Relaxed surfaces of RbLiO (Cmce)

Miller indices refer to the conventional cell with roughly a = 9.8 Å, b = 6.4 Å, c = 6.5 Å. A slab's termination, or an adsorbate's site, needn't be the most stable one. Unless it was free, the lattice is the bulk crystal's, which may come from another functional.

A (100) slab (12 Li, 12 O and 12 Rb atoms), relaxed in r2SCAN+rVV10:
36
Lattice="6.4823 0 0 0 6.5125 0 0 0 28.4247" pbc="T T F"
Rb 0 0 8.083
Rb 3.241 3.256 8.083
Li 2.455 0.798 9.598
Li 5.696 2.458 9.598
Li 0.786 4.055 9.598
Li 4.028 5.714 9.598
O 4.352 1.103 9.662
O 1.11 2.153 9.662
O 5.372 4.359 9.662
O 2.131 5.409 9.662
Rb 0 0 11.312
Rb 3.241 3.256 11.312
Rb 3.241 0 12.57
Rb 0 3.256 12.57
Li 5.675 0.819 14.212
O 1.096 1.084 14.212
O 4.337 2.172 14.212
Li 2.434 2.438 14.212
Li 4.049 4.075 14.212
O 2.145 4.341 14.212
O 5.386 5.428 14.212
Li 0.808 5.694 14.212
Rb 3.241 0 15.854
Rb 0 3.256 15.854
Rb 0 0 17.112
Rb 3.241 3.256 17.112
Li 2.455 0.798 18.827
O 4.352 1.103 18.763
O 1.11 2.153 18.763
Li 5.696 2.458 18.827
Li 0.786 4.055 18.827
O 5.372 4.359 18.763
O 2.131 5.409 18.763
Li 4.028 5.714 18.827
Rb 0 0 20.342
Rb 3.241 3.256 20.342

A (100) slab (20 Li, 20 O and 20 Rb atoms), relaxed in r2SCAN+rVV10 with the first 16 atoms held:
60
Lattice="6.4823 0 0 0 6.5125 0 0 0 37.6678" pbc="T T F"
Rb 3.241 0 15.853
Rb 0 3.256 15.853
Rb 0 0 17.193
Rb 3.241 3.256 17.193
Li 2.438 0.815 18.834
O 4.343 1.089 18.834
O 1.102 2.168 18.834
Li 5.679 2.442 18.834
Li 0.804 4.071 18.834
O 5.381 4.345 18.834
O 2.139 5.424 18.834
Li 4.045 5.698 18.834
Rb 0 0 20.475
Rb 3.241 3.256 20.475
Rb 3.241 0 21.815
Rb 0 3.256 21.815
Rb 0 0 8.098
Rb 3.241 3.256 8.098
Li 2.454 0.798 9.613
Li 5.695 2.458 9.613
Li 0.787 4.054 9.613
Li 4.028 5.715 9.613
O 4.352 1.104 9.677
O 1.11 2.153 9.677
O 5.372 4.36 9.677
O 2.131 5.409 9.677
Rb 0 0 11.327
Rb 3.241 3.256 11.327
Rb 3.241 0 12.583
Rb 0 3.256 12.583
Li 5.676 0.817 14.236
O 1.097 1.086 14.227
O 4.338 2.17 14.227
Li 2.435 2.44 14.236
Li 4.047 4.073 14.236
O 2.144 4.342 14.227
O 5.385 5.427 14.227
Li 0.806 5.696 14.236
Li 5.676 0.817 23.432
O 1.097 1.086 23.44
O 4.338 2.17 23.44
Li 2.435 2.44 23.432
Li 4.047 4.073 23.432
O 2.144 4.342 23.44
O 5.385 5.427 23.44
Li 0.806 5.696 23.432
Rb 3.241 0 25.084
Rb 0 3.256 25.084
Rb 0 0 26.341
Rb 3.241 3.256 26.341
O 4.352 1.104 27.991
O 1.11 2.153 27.991
O 5.372 4.36 27.991
O 2.131 5.409 27.991
Li 2.454 0.798 28.055
Li 5.695 2.458 28.055
Li 0.787 4.054 28.055
Li 4.028 5.715 28.055
Rb 0 0 29.57
Rb 3.241 3.256 29.57
